Relaxed structures from a DFT study of an adlayer of CH2CHCH2 on Ni-terminated δ-Ni2Si(100) (axes b < a < c)

They can include metastable forms and reference structures, such as a clean host or a free molecule. Learned potentials proposed many of the starting structures, and made any amorphous part.

A slab (C3H5Ni48Si24), relaxed in rev-vdW-DF2 with the first 32 atoms held:
80
Lattice="10.2355 0 0 -0.551 10.2207 0 0 0 25" pbc="T T F"
Ni 0.311 1.679 6
Ni 7.85 4.234 6
Ni 5.154 6.789 6
Ni 2.457 9.344 6
Ni 4.737 0.949 6.646
Ni 2.041 3.504 6.646
Ni 9.58 6.059 6.646
Ni 6.883 8.614 6.646
Si 9.008 0.055 6.872
Si 6.311 2.61 6.872
Si 3.615 5.165 6.872
Si 0.918 7.72 6.872
Si 2.542 1.332 7.232
Si -0.155 3.887 7.232
Si 7.384 6.443 7.232
Si 4.687 8.998 7.232
Ni 8.507 2.226 7.459
Ni 5.81 4.782 7.459
Ni 3.114 7.337 7.459
Ni 0.417 9.892 7.459
Ni 6.777 0.401 8.104
Ni 4.081 2.956 8.104
Ni 1.384 5.511 8.104
Ni 8.923 8.067 8.104
Ni 0.762 2.154 8.508
Ni 8.3 4.709 8.508
Ni 5.604 7.264 8.508
Ni 2.907 9.819 8.508
Ni 9.268 0.329 9.154
Ni 6.571 2.884 9.154
Ni 3.874 5.439 9.154
Ni 1.178 7.994 9.154
Si 2.291 3.772 9.251
Si 7.144 8.888 9.347
Si 5.005 1.216 9.355
Si 9.832 6.336 9.358
Si 8.727 2.464 9.795
Si 6.037 5.012 9.788
Si 3.336 7.58 9.784
Si 0.64 10.126 9.797
Ni 2.777 1.574 9.894
Ni 0.073 4.134 9.914
Ni 7.616 6.69 9.93
Ni 4.926 9.242 9.93
Ni 7.195 0.837 10.541
Ni 1.764 5.968 10.547
Ni 9.339 8.502 10.539
Ni 4.51 3.356 10.585
Ni 7.9 4.296 11.033
Ni 5.199 6.836 11.039
Ni 2.515 9.404 11.027
Ni 0.328 1.701 11.078
Ni 2.024 3.484 11.442
Ni 4.698 0.947 11.597
Ni 9.59 6.016 11.602
Ni 6.875 8.6 11.577
Si 3.592 5.147 11.98
Si 2.508 1.335 12.208
Ni 8.439 2.22 12.227
Si -0.151 3.85 12.239
Ni 5.812 4.755 12.221
Ni 3.083 7.338 12.208
Ni 0.416 9.827 12.222
Si 8.966 0.006 12.274
Si 6.183 2.532 12.346
Si 7.384 6.433 12.261
Si 4.681 8.992 12.264
Si 0.849 7.591 12.353
Ni 6.753 0.363 12.896
Ni 8.889 8.035 12.903
Ni 3.939 3.038 13.002
Ni 1.472 5.372 12.963
C 2.098 4.877 14.807
H 2.014 2.71 14.881
C 2.708 3.558 14.851
C 4.073 3.285 15.024
H 2.767 5.691 15.118
H 4.756 4.102 15.271
H 1.124 4.918 15.317
H 4.375 2.289 15.359

A slab (C3H5Ni48Si24), relaxed in rev-vdW-DF2 with the first 32 atoms held:
80
Lattice="10.2355 0 0 -0.551 10.2207 0 0 0 25" pbc="T T F"
Ni 0.311 1.679 6
Ni 7.85 4.234 6
Ni 5.154 6.789 6
Ni 2.457 9.344 6
Ni 4.737 0.949 6.646
Ni 2.041 3.504 6.646
Ni 9.58 6.059 6.646
Ni 6.883 8.614 6.646
Si 9.008 0.055 6.872
Si 6.311 2.61 6.872
Si 3.615 5.165 6.872
Si 0.918 7.72 6.872
Si 2.542 1.332 7.232
Si -0.155 3.887 7.232
Si 7.384 6.443 7.232
Si 4.687 8.998 7.232
Ni 8.507 2.226 7.459
Ni 5.81 4.782 7.459
Ni 3.114 7.337 7.459
Ni 0.417 9.892 7.459
Ni 6.777 0.401 8.104
Ni 4.081 2.956 8.104
Ni 1.384 5.511 8.104
Ni 8.923 8.067 8.104
Ni 0.762 2.154 8.508
Ni 8.3 4.709 8.508
Ni 5.604 7.264 8.508
Ni 2.907 9.819 8.508
Ni 9.268 0.329 9.154
Ni 6.571 2.884 9.154
Ni 3.874 5.439 9.154
Ni 1.178 7.994 9.154
Si 4.998 1.222 9.347
Si 9.832 6.327 9.257
Si 2.308 3.77 9.35
Si 7.135 8.892 9.355
Si 8.73 2.46 9.797
Si 6.032 5.018 9.793
Si 3.34 7.568 9.785
Si 0.641 10.134 9.782
Ni 2.78 1.576 9.932
Ni 0.081 4.127 9.894
Ni 7.614 6.691 9.905
Ni 4.918 9.245 9.93
Ni 7.193 0.838 10.539
Ni 4.497 3.393 10.541
Ni 1.814 5.913 10.589
Ni 9.302 8.528 10.557
Ni 0.367 1.732 11.034
Ni 5.205 6.847 11.028
Ni 2.504 9.391 11.041
Ni 7.866 4.255 11.077
Ni 9.559 6.033 11.445
Ni 4.731 0.936 11.578
Ni 2.002 3.5 11.589
Ni 6.888 8.574 11.596
Si 0.896 7.691 11.983
Ni 8.504 2.164 12.224
Si -0.186 3.888 12.209
Ni 5.744 4.769 12.228
Si 7.372 6.403 12.22
Ni 3.119 7.313 12.216
Ni 0.388 9.881 12.211
Si 2.533 1.321 12.262
Si 6.266 2.556 12.285
Si 3.491 5.09 12.324
Si 4.688 8.991 12.261
Si 8.391 10.148 12.323
Ni 6.749 0.366 12.904
Ni 4.052 2.918 12.895
Ni 1.259 5.558 13.008
Ni 8.988 7.882 12.963
C 9.451 7.059 14.739
C 0.61 6.629 14.837
H 1.355 7.428 14.931
C 1.048 5.311 15.028
H 8.734 6.265 14.983
H 0.322 4.524 15.244
H 9.249 7.984 15.304
H 2.064 5.137 15.389

A slab (C3H5Ni48Si24), relaxed in rev-vdW-DF2 with the first 32 atoms held:
80
Lattice="10.2355 0 0 -0.551 10.2207 0 0 0 25" pbc="T T F"
Ni 0.311 1.679 6
Ni 7.85 4.234 6
Ni 5.154 6.789 6
Ni 2.457 9.344 6
Ni 4.737 0.949 6.646
Ni 2.041 3.504 6.646
Ni 9.58 6.059 6.646
Ni 6.883 8.614 6.646
Si 9.008 0.055 6.872
Si 6.311 2.61 6.872
Si 3.615 5.165 6.872
Si 0.918 7.72 6.872
Si 2.542 1.332 7.232
Si -0.155 3.887 7.232
Si 7.384 6.443 7.232
Si 4.687 8.998 7.232
Ni 8.507 2.226 7.459
Ni 5.81 4.782 7.459
Ni 3.114 7.337 7.459
Ni 0.417 9.892 7.459
Ni 6.777 0.401 8.104
Ni 4.081 2.956 8.104
Ni 1.384 5.511 8.104
Ni 8.923 8.067 8.104
Ni 0.762 2.154 8.508
Ni 8.3 4.709 8.508
Ni 5.604 7.264 8.508
Ni 2.907 9.819 8.508
Ni 9.268 0.329 9.154
Ni 6.571 2.884 9.154
Ni 3.874 5.439 9.154
Ni 1.178 7.994 9.154
Si 2.305 3.77 9.316
Si 9.832 6.337 9.32
Si 5.003 1.215 9.353
Si 7.134 8.894 9.35
Si 3.351 7.587 9.732
Si 8.739 2.47 9.788
Si 6.043 5.028 9.79
Si 0.651 10.138 9.79
Ni 2.781 1.572 9.932
Ni 0.096 4.15 9.906
Ni 7.61 6.694 9.93
Ni 4.918 9.241 9.948
Ni 7.2 0.848 10.539
Ni 4.524 3.371 10.52
Ni 9.312 8.533 10.52
Ni 1.847 6.002 10.63
Ni 0.356 1.74 11.05
Ni 7.91 4.277 11.042
Ni 5.09 6.816 11.075
Ni 2.491 9.284 11.073
Ni 2.022 3.507 11.54
Ni 9.572 6.03 11.544
Ni 4.691 0.902 11.585
Ni 6.84 8.565 11.58
Si 3.582 5.109 12.088
Si 0.851 7.679 12.07
Ni 8.483 2.199 12.226
Si -0.159 3.877 12.235
Ni 5.807 4.732 12.203
Ni 0.375 9.883 12.207
Si 2.514 1.318 12.259
Si 6.238 2.509 12.283
Si 7.368 6.413 12.261
Si 4.653 8.955 12.275
Si 8.366 10.195 12.278
Ni 3.056 7.289 12.582
Ni 6.728 0.344 12.896
Ni 4.036 2.934 12.861
Ni 8.899 8.016 12.859
Ni 1.348 5.455 13.015
C 2.907 7.039 14.601
C 1.646 6.375 14.875
H 3.811 6.472 14.857
H 2.948 8.089 14.916
C 1.457 4.988 15.006
H 0.781 7.027 15.048
H 2.319 4.326 15.128
H 0.51 4.614 15.397

A slab (C3H5Ni48Si24), relaxed in rev-vdW-DF2 with the first 32 atoms held:
80
Lattice="10.2355 0 0 -0.551 10.2207 0 0 0 25" pbc="T T F"
Ni 0.311 1.679 6
Ni 7.85 4.234 6
Ni 5.154 6.789 6
Ni 2.457 9.344 6
Ni 4.737 0.949 6.646
Ni 2.041 3.504 6.646
Ni 9.58 6.059 6.646
Ni 6.883 8.614 6.646
Si 9.008 0.055 6.872
Si 6.311 2.61 6.872
Si 3.615 5.165 6.872
Si 0.918 7.72 6.872
Si 2.542 1.332 7.232
Si -0.155 3.887 7.232
Si 7.384 6.443 7.232
Si 4.687 8.998 7.232
Ni 8.507 2.226 7.459
Ni 5.81 4.782 7.459
Ni 3.114 7.337 7.459
Ni 0.417 9.892 7.459
Ni 6.777 0.401 8.104
Ni 4.081 2.956 8.104
Ni 1.384 5.511 8.104
Ni 8.923 8.067 8.104
Ni 0.762 2.154 8.508
Ni 8.3 4.709 8.508
Ni 5.604 7.264 8.508
Ni 2.907 9.819 8.508
Ni 9.268 0.329 9.154
Ni 6.571 2.884 9.154
Ni 3.874 5.439 9.154
Ni 1.178 7.994 9.154
Si 2.302 3.775 9.349
Si 9.833 6.333 9.344
Si 7.142 8.882 9.337
Si 4.994 1.224 9.351
Si 8.728 2.478 9.789
Si 6.036 5.02 9.774
Si 3.35 7.571 9.789
Si 0.644 10.129 9.787
Ni 2.768 1.569 9.928
Ni 0.084 4.139 9.916
Ni 4.926 9.249 9.917
Ni 7.619 6.69 9.957
Ni 7.195 0.838 10.532
Ni 4.471 3.366 10.515
Ni 1.795 5.952 10.534
Ni 9.345 8.508 10.59
Ni 0.343 1.741 11.03
Ni 7.907 4.313 11.045
Ni 2.521 9.382 11.032
Ni 5.223 6.846 11.05
Ni 4.727 0.919 11.587
Ni 2.011 3.486 11.581
Ni 9.54 6.084 11.585
Ni 6.908 8.577 11.574
Ni 5.751 4.713 12.115
Si 8.965 0.029 12.181
Ni 8.475 2.228 12.212
Si -0.186 3.914 12.248
Ni 3.107 7.309 12.213
Si 0.882 7.672 12.217
Si 4.716 8.964 12.248
Ni 0.438 9.909 12.192
Si 2.549 1.338 12.265
Si 6.242 2.527 12.307
Si 3.54 5.095 12.285
Si 7.345 6.404 12.374
Ni 6.771 0.359 12.888
Ni 4.048 2.926 12.904
Ni 1.351 5.492 12.886
Ni 8.975 8.159 12.993
C 7.316 6.356 14.349
H 7.9 5.471 14.646
H 6.28 6.266 14.706
C 7.959 7.643 14.745
H 7.285 8.482 14.942
C 9.317 7.801 15.003
H -0.269 6.927 15.094
H 9.687 8.726 15.451

A slab (C6H10Ni48Si24), relaxed in rev-vdW-DF2 with the first 32 atoms held:
88
Lattice="10.2355 0 0 -0.551 10.2207 0 0 0 25" pbc="T T F"
Ni 0.311 1.679 6
Ni 7.85 4.234 6
Ni 5.154 6.789 6
Ni 2.457 9.344 6
Ni 4.737 0.949 6.646
Ni 2.041 3.504 6.646
Ni 9.58 6.059 6.646
Ni 6.883 8.614 6.646
Si 9.008 0.055 6.872
Si 6.311 2.61 6.872
Si 3.615 5.165 6.872
Si 0.918 7.72 6.872
Si 2.542 1.332 7.232
Si -0.155 3.887 7.232
Si 7.384 6.443 7.232
Si 4.687 8.998 7.232
Ni 8.507 2.226 7.459
Ni 5.81 4.782 7.459
Ni 3.114 7.337 7.459
Ni 0.417 9.892 7.459
Ni 6.777 0.401 8.104
Ni 4.081 2.956 8.104
Ni 1.384 5.511 8.104
Ni 8.923 8.067 8.104
Ni 0.762 2.154 8.508
Ni 8.3 4.709 8.508
Ni 5.604 7.264 8.508
Ni 2.907 9.819 8.508
Ni 9.268 0.329 9.154
Ni 6.571 2.884 9.154
Ni 3.874 5.439 9.154
Ni 1.178 7.994 9.154
Si 2.292 3.771 9.253
Si 7.134 8.882 9.253
Si 4.996 1.217 9.357
Si 9.838 6.327 9.356
Si 8.727 2.469 9.79
Si 6.035 5.01 9.795
Si 3.334 7.579 9.789
Si 0.642 10.12 9.795
Ni 2.776 1.577 9.895
Ni 0.081 4.132 9.916
Ni 7.618 6.687 9.894
Ni 4.923 9.242 9.916
Ni 7.158 0.854 10.553
Ni 4.512 3.35 10.585
Ni 1.765 5.964 10.552
Ni 9.354 8.46 10.585
Ni 7.919 4.31 11.018
Ni 2.526 9.42 11.018
Ni 0.348 1.721 11.068
Ni 5.19 6.831 11.068
Ni 2.044 3.497 11.446
Ni 6.887 8.607 11.446
Ni 4.736 0.93 11.609
Ni 9.579 6.041 11.609
Si 9.005 0.052 11.995
Si 3.613 5.162 11.994
Si 2.535 1.343 12.21
Ni 8.451 2.245 12.221
Si -0.137 3.871 12.244
Ni 5.834 4.73 12.224
Si 7.378 6.453 12.21
Ni 3.058 7.355 12.22
Si 4.705 8.981 12.244
Ni 0.44 9.841 12.224
Si 6.199 2.489 12.385
Si 0.806 7.6 12.383
Ni 6.872 0.276 12.963
Ni 3.961 3.037 13.002
Ni 1.48 5.388 12.962
Ni 8.804 8.148 13.002
C 2.693 3.573 14.85
C 2.08 4.892 14.817
C 7.537 8.679 14.85
C 6.919 9.997 14.818
H 1.998 2.725 14.864
H 6.846 7.828 14.864
C 4.057 3.295 15.025
C 8.902 8.407 15.024
H 8.131 0.589 15.147
H 2.745 5.703 15.143
H 4.74 4.109 15.281
H 1.105 4.922 15.327
H 9.582 9.223 15.28
H 5.944 10.022 15.326
H 4.354 2.297 15.36
H 9.203 7.41 15.359

A slab (C6H10Ni48Si24), relaxed in rev-vdW-DF2 with the first 32 atoms held:
88
Lattice="10.2355 0 0 -0.551 10.2207 0 0 0 25" pbc="T T F"
Ni 0.311 1.679 6
Ni 7.85 4.234 6
Ni 5.154 6.789 6
Ni 2.457 9.344 6
Ni 4.737 0.949 6.646
Ni 2.041 3.504 6.646
Ni 9.58 6.059 6.646
Ni 6.883 8.614 6.646
Si 9.008 0.055 6.872
Si 6.311 2.61 6.872
Si 3.615 5.165 6.872
Si 0.918 7.72 6.872
Si 2.542 1.332 7.232
Si -0.155 3.887 7.232
Si 7.384 6.443 7.232
Si 4.687 8.998 7.232
Ni 8.507 2.226 7.459
Ni 5.81 4.782 7.459
Ni 3.114 7.337 7.459
Ni 0.417 9.892 7.459
Ni 6.777 0.401 8.104
Ni 4.081 2.956 8.104
Ni 1.384 5.511 8.104
Ni 8.923 8.067 8.104
Ni 0.762 2.154 8.508
Ni 8.3 4.709 8.508
Ni 5.604 7.264 8.508
Ni 2.907 9.819 8.508
Ni 9.268 0.329 9.154
Ni 6.571 2.884 9.154
Ni 3.874 5.439 9.154
Ni 1.178 7.994 9.154
Si 7.129 8.884 9.249
Si 2.305 3.771 9.325
Si 9.837 6.328 9.324
Si 4.993 1.223 9.358
Si 3.352 7.583 9.74
Si 8.733 2.475 9.784
Si 6.043 5.023 9.795
Si 0.658 10.139 9.784
Ni 2.778 1.576 9.942
Ni 0.099 4.151 9.914
Ni 7.615 6.691 9.903
Ni 4.913 9.246 9.908
Ni 4.517 3.373 10.524
Ni 9.33 8.498 10.523
Ni 7.154 0.863 10.584
Ni 1.843 6.007 10.634
Ni 0.361 1.751 11.049
Ni 7.93 4.301 11.028
Ni 5.098 6.799 11.1
Ni 2.5 9.293 11.066
Ni 6.849 8.582 11.439
Ni 4.716 0.887 11.601
Ni 2.028 3.525 11.552
Ni 9.551 6.081 11.562
Si 8.973 0.044 11.965
Si 3.6 5.12 12.108
Si 0.83 7.691 12.097
Ni 8.483 2.245 12.229
Si -0.155 3.912 12.241
Ni 5.83 4.701 12.22
Si 7.347 6.438 12.224
Si 4.681 8.948 12.219
Ni 0.4 9.89 12.208
Si 2.528 1.329 12.272
Si 6.234 2.455 12.339
Ni 3.055 7.308 12.584
Ni 4.043 2.941 12.862
Ni 8.794 8.147 12.921
Ni 6.866 0.255 12.996
Ni 1.349 5.485 13.02
C 2.912 7.047 14.602
C 8.286 8.726 14.773
C 6.934 9.27 14.829
C 1.634 6.415 14.877
H 3.8 6.458 14.867
H 2.976 8.098 14.912
H 6.125 8.531 14.863
C 7.143 0.396 15.016
C 1.412 5.033 15.015
H 0.784 7.088 15.038
H 2.255 4.35 15.15
H 9.061 9.436 15.095
H 7.926 1.12 15.256
H 8.372 7.756 15.287
H 6.137 0.646 15.361
H 0.451 4.686 15.399

A slab (C6H10Ni48Si24), relaxed in rev-vdW-DF2 with the first 32 atoms held:
88
Lattice="10.2355 0 0 -0.551 10.2207 0 0 0 25" pbc="T T F"
Ni 0.311 1.679 6
Ni 7.85 4.234 6
Ni 5.154 6.789 6
Ni 2.457 9.344 6
Ni 4.737 0.949 6.646
Ni 2.041 3.504 6.646
Ni 9.58 6.059 6.646
Ni 6.883 8.614 6.646
Si 9.008 0.055 6.872
Si 6.311 2.61 6.872
Si 3.615 5.165 6.872
Si 0.918 7.72 6.872
Si 2.542 1.332 7.232
Si -0.155 3.887 7.232
Si 7.384 6.443 7.232
Si 4.687 8.998 7.232
Ni 8.507 2.226 7.459
Ni 5.81 4.782 7.459
Ni 3.114 7.337 7.459
Ni 0.417 9.892 7.459
Ni 6.777 0.401 8.104
Ni 4.081 2.956 8.104
Ni 1.384 5.511 8.104
Ni 8.923 8.067 8.104
Ni 0.762 2.154 8.508
Ni 8.3 4.709 8.508
Ni 5.604 7.264 8.508
Ni 2.907 9.819 8.508
Ni 9.268 0.329 9.154
Ni 6.571 2.884 9.154
Ni 3.874 5.439 9.154
Ni 1.178 7.994 9.154
Si 2.296 3.767 9.253
Si 7.132 8.883 9.253
Si 4.992 1.217 9.361
Si 9.838 6.332 9.35
Si 8.727 2.467 9.791
Si 6.038 5.015 9.791
Si 3.33 7.575 9.793
Si 0.643 10.121 9.793
Ni 2.774 1.577 9.917
Ni 0.08 4.134 9.894
Ni 7.618 6.691 9.894
Ni 4.92 9.243 9.917
Ni 7.153 0.859 10.551
Ni 4.517 3.356 10.551
Ni 1.76 5.959 10.587
Ni 9.35 8.466 10.587
Ni 7.922 4.31 11.013
Ni 2.524 9.415 11.024
Ni 0.351 1.719 11.069
Ni 5.191 6.831 11.069
Ni 2.039 3.503 11.447
Ni 6.882 8.613 11.447
Ni 4.731 0.943 11.617
Ni 9.567 6.046 11.599
Si 9.001 0.056 11.995
Si 3.616 5.159 11.995
Si 2.53 1.344 12.241
Ni 8.451 2.247 12.216
Si -0.141 3.877 12.21
Ni 5.834 4.727 12.216
Si 7.373 6.455 12.21
Ni 3.062 7.354 12.229
Si 4.7 8.987 12.24
Ni 0.437 9.842 12.229
Si 6.2 2.493 12.397
Si 0.805 7.601 12.359
Ni 6.869 0.279 12.965
Ni 3.953 3.042 12.966
Ni 1.472 5.394 13
Ni 8.8 8.148 13
C 3.408 3.637 14.81
C 2.054 4.168 14.843
C 7.543 8.665 14.844
C 6.939 9.987 14.81
H 1.25 3.425 14.858
H 6.844 7.82 14.861
C 1.695 5.514 15.021
C 8.906 8.38 15.021
H 8.16 0.574 15.132
H 4.178 4.351 15.132
H 3.5 2.666 15.318
H 2.465 6.245 15.285
H 9.593 9.189 15.284
H 5.964 10.026 15.318
H 0.681 5.745 15.357
H 9.194 7.38 15.358

A slab (C6H10Ni48Si24), relaxed in rev-vdW-DF2 with the first 32 atoms held:
88
Lattice="10.2355 0 0 -0.551 10.2207 0 0 0 25" pbc="T T F"
Ni 0.311 1.679 6
Ni 7.85 4.234 6
Ni 5.154 6.789 6
Ni 2.457 9.344 6
Ni 4.737 0.949 6.646
Ni 2.041 3.504 6.646
Ni 9.58 6.059 6.646
Ni 6.883 8.614 6.646
Si 9.008 0.055 6.872
Si 6.311 2.61 6.872
Si 3.615 5.165 6.872
Si 0.918 7.72 6.872
Si 2.542 1.332 7.232
Si -0.155 3.887 7.232
Si 7.384 6.443 7.232
Si 4.687 8.998 7.232
Ni 8.507 2.226 7.459
Ni 5.81 4.782 7.459
Ni 3.114 7.337 7.459
Ni 0.417 9.892 7.459
Ni 6.777 0.401 8.104
Ni 4.081 2.956 8.104
Ni 1.384 5.511 8.104
Ni 8.923 8.067 8.104
Ni 0.762 2.154 8.508
Ni 8.3 4.709 8.508
Ni 5.604 7.264 8.508
Ni 2.907 9.819 8.508
Ni 9.268 0.329 9.154
Ni 6.571 2.884 9.154
Ni 3.874 5.439 9.154
Ni 1.178 7.994 9.154
Si 4.993 1.22 9.322
Si 2.293 3.781 9.327
Si 7.139 8.875 9.252
Si 9.839 6.33 9.355
Si 6.043 5.032 9.739
Si 8.739 2.48 9.785
Si 3.343 7.582 9.795
Si 0.655 10.129 9.784
Ni 2.794 1.598 9.912
Ni 0.073 4.138 9.94
Ni 7.619 6.68 9.911
Ni 4.923 9.242 9.906
Ni 7.184 0.833 10.523
Ni 1.775 5.971 10.524
Ni 4.548 3.442 10.634
Ni 9.363 8.467 10.582
Ni 0.379 1.726 11.041
Ni 2.524 9.427 11.034
Ni 7.792 4.271 11.07
Ni 5.171 6.731 11.101
Ni 6.853 8.577 11.443
Ni 4.767 0.934 11.561
Ni 2.048 3.483 11.552
Ni 9.518 6.034 11.599
Si 8.999 0.015 11.963
Si 6.288 2.53 12.121
Si 3.558 5.141 12.087
Si 2.568 1.328 12.237
Ni 8.508 2.204 12.203
Si 7.337 6.427 12.224
Ni 3.039 7.349 12.224
Si 4.686 8.965 12.226
Ni 0.437 9.866 12.229
Si -0.163 3.873 12.273
Si 0.773 7.633 12.337
Ni 5.768 4.728 12.593
Ni 6.871 0.282 12.923
Ni 1.366 5.468 12.858
Ni 4.062 2.906 13.019
Ni 8.776 8.144 12.996
C 5.574 4.463 14.612
C 7.551 8.71 14.829
C 6.937 10.032 14.772
C 4.319 3.786 14.89
H 6.483 3.906 14.873
H 5.599 5.514 14.927
H 6.855 7.864 14.868
C 4.146 2.395 15.002
C 8.914 8.439 15.014
H 8.155 0.623 15.094
H 5.013 1.741 15.115
H 3.449 4.427 15.071
H 9.597 9.259 15.249
H 5.966 10.066 15.29
H 3.2 2.006 15.383
H 9.216 7.448 15.361

A slab (C9H15Ni48Si24), relaxed in rev-vdW-DF2 with the first 32 atoms held:
96
Lattice="10.2355 0 0 -0.551 10.2207 0 0 0 25" pbc="T T F"
Ni 0.311 1.679 6
Ni 7.85 4.234 6
Ni 5.154 6.789 6
Ni 2.457 9.344 6
Ni 4.737 0.949 6.646
Ni 2.041 3.504 6.646
Ni 9.58 6.059 6.646
Ni 6.883 8.614 6.646
Si 9.008 0.055 6.872
Si 6.311 2.61 6.872
Si 3.615 5.165 6.872
Si 0.918 7.72 6.872
Si 2.542 1.332 7.232
Si -0.155 3.887 7.232
Si 7.384 6.443 7.232
Si 4.687 8.998 7.232
Ni 8.507 2.226 7.459
Ni 5.81 4.782 7.459
Ni 3.114 7.337 7.459
Ni 0.417 9.892 7.459
Ni 6.777 0.401 8.104
Ni 4.081 2.956 8.104
Ni 1.384 5.511 8.104
Ni 8.923 8.067 8.104
Ni 0.762 2.154 8.508
Ni 8.3 4.709 8.508
Ni 5.604 7.264 8.508
Ni 2.907 9.819 8.508
Ni 9.268 0.329 9.154
Ni 6.571 2.884 9.154
Ni 3.874 5.439 9.154
Ni 1.178 7.994 9.154
Si 7.135 8.875 9.242
Si 4.99 1.216 9.315
Si 2.286 3.782 9.337
Si 9.841 6.324 9.347
Si 6.051 5.03 9.743
Si 8.746 2.481 9.761
Si 3.337 7.578 9.798
Si 0.652 10.139 9.785
Ni 2.795 1.603 9.911
Ni 7.624 6.687 9.893
Ni 4.913 9.235 9.902
Ni 0.076 4.142 9.974
Ni 7.162 0.806 10.502
Ni 4.532 3.445 10.622
Ni 1.768 5.977 10.584
Ni 9.367 8.463 10.578
Ni 0.401 1.753 11.048
Ni 2.519 9.442 11.03
Ni 7.842 4.294 11.053
Ni 5.202 6.743 11.083
Ni 6.864 8.582 11.43
Ni 4.754 0.944 11.554
Ni 2.032 3.528 11.578
Ni 9.569 6.042 11.601
Si 9.012 0.006 11.957
Ni 8.484 2.176 12.097
Si 6.287 2.541 12.072
Si 3.6 5.158 12.053
Si 2.558 1.367 12.243
Si 7.384 6.43 12.208
Ni 3.093 7.387 12.207
Si 4.711 8.994 12.226
Ni 0.442 9.884 12.236
Si 0.807 7.664 12.298
Si -0.201 3.878 12.364
Ni 5.811 4.738 12.559
Ni 6.873 0.308 12.903
Ni 4.094 2.928 13.011
Ni 1.489 5.547 12.976
Ni 8.789 8.141 12.99
C 9.921 3.869 14.339
C 5.816 4.447 14.572
H 9.069 4.513 14.606
H 9.775 2.852 14.731
C 1.008 4.452 14.7
H 1.813 3.725 14.825
H 6.7 3.832 14.785
H 6.656 7.965 14.795
C 7.394 8.776 14.828
C 6.849 10.116 14.796
C 4.537 3.831 14.866
H 5.913 5.48 14.928
C 4.282 2.452 14.988
C 1.251 5.791 15.003
C 8.737 8.409 15.012
H 8.093 0.679 15.13
H 5.113 1.748 15.071
H 3.72 4.525 15.082
H 0.425 6.481 15.169
H 9.463 9.169 15.315
H 5.867 10.184 15.286
H 3.339 2.119 15.426
H 2.21 6.092 15.43
H 8.927 7.395 15.376

A slab (C9H15Ni48Si24), relaxed in rev-vdW-DF2 with the first 32 atoms held:
96
Lattice="10.2355 0 0 -0.551 10.2207 0 0 0 25" pbc="T T F"
Ni 0.311 1.679 6
Ni 7.85 4.234 6
Ni 5.154 6.789 6
Ni 2.457 9.344 6
Ni 4.737 0.949 6.646
Ni 2.041 3.504 6.646
Ni 9.58 6.059 6.646
Ni 6.883 8.614 6.646
Si 9.008 0.055 6.872
Si 6.311 2.61 6.872
Si 3.615 5.165 6.872
Si 0.918 7.72 6.872
Si 2.542 1.332 7.232
Si -0.155 3.887 7.232
Si 7.384 6.443 7.232
Si 4.687 8.998 7.232
Ni 8.507 2.226 7.459
Ni 5.81 4.782 7.459
Ni 3.114 7.337 7.459
Ni 0.417 9.892 7.459
Ni 6.777 0.401 8.104
Ni 4.081 2.956 8.104
Ni 1.384 5.511 8.104
Ni 8.923 8.067 8.104
Ni 0.762 2.154 8.508
Ni 8.3 4.709 8.508
Ni 5.604 7.264 8.508
Ni 2.907 9.819 8.508
Ni 9.268 0.329 9.154
Ni 6.571 2.884 9.154
Ni 3.874 5.439 9.154
Ni 1.178 7.994 9.154
Si 4.987 1.21 9.238
Si 2.299 3.776 9.317
Si 9.836 6.332 9.326
Si 7.137 8.884 9.315
Si 8.751 2.484 9.775
Si 6.043 5.039 9.784
Si 3.347 7.589 9.752
Si 0.656 10.14 9.754
Ni 2.769 1.578 9.887
Ni 0.099 4.15 9.92
Ni 7.628 6.708 9.925
Ni 4.919 9.236 9.906
Ni 7.185 0.838 10.516
Ni 4.492 3.38 10.557
Ni 1.86 5.968 10.62
Ni 9.358 8.56 10.612
Ni 7.916 4.314 11.041
Ni 0.35 1.663 11.059
Ni 5.112 6.827 11.088
Ni 2.405 9.295 11.116
Ni 4.688 0.897 11.424
Ni 2.039 3.454 11.547
Ni 6.839 8.61 11.546
Ni 9.592 6.067 11.56
Si 6.271 2.571 11.973
Si 0.878 7.685 12.037
Si 8.904 0.029 12.062
Si 3.588 5.055 12.092
Si 2.518 1.279 12.189
Ni 8.487 2.233 12.207
Si -0.145 3.881 12.241
Ni 5.814 4.768 12.235
Si 7.38 6.455 12.247
Si 4.628 8.972 12.213
Ni 0.344 9.876 12.543
Ni 3.068 7.272 12.568
Ni 6.645 0.457 12.898
Ni 4.141 2.808 12.959
Ni 1.371 5.445 12.999
Ni 8.862 8.07 13.001
C 2.819 7.132 14.594
C 0.014 9.91 14.557
H 10.16 0.565 14.726
H 3.976 0.722 14.75
C 6.124 0.988 14.759
C 4.76 1.488 14.782
C 2.362 5.776 14.827
H 3.166 5.042 14.918
H 3.86 7.308 14.894
H 2.151 7.949 14.885
C 9.665 8.62 14.869
H 1.033 10.048 14.941
C 4.354 2.814 14.988
C 1.048 5.292 14.996
C 8.298 8.301 14.956
H 7.548 9.093 14.992
H 6.872 1.71 15.116
H 0.139 7.836 15.14
H 0.211 5.952 15.229
H 6.215 0.013 15.263
H 3.325 2.984 15.319
H 5.095 3.555 15.303
H 0.925 4.26 15.333
H 8.008 7.348 15.404
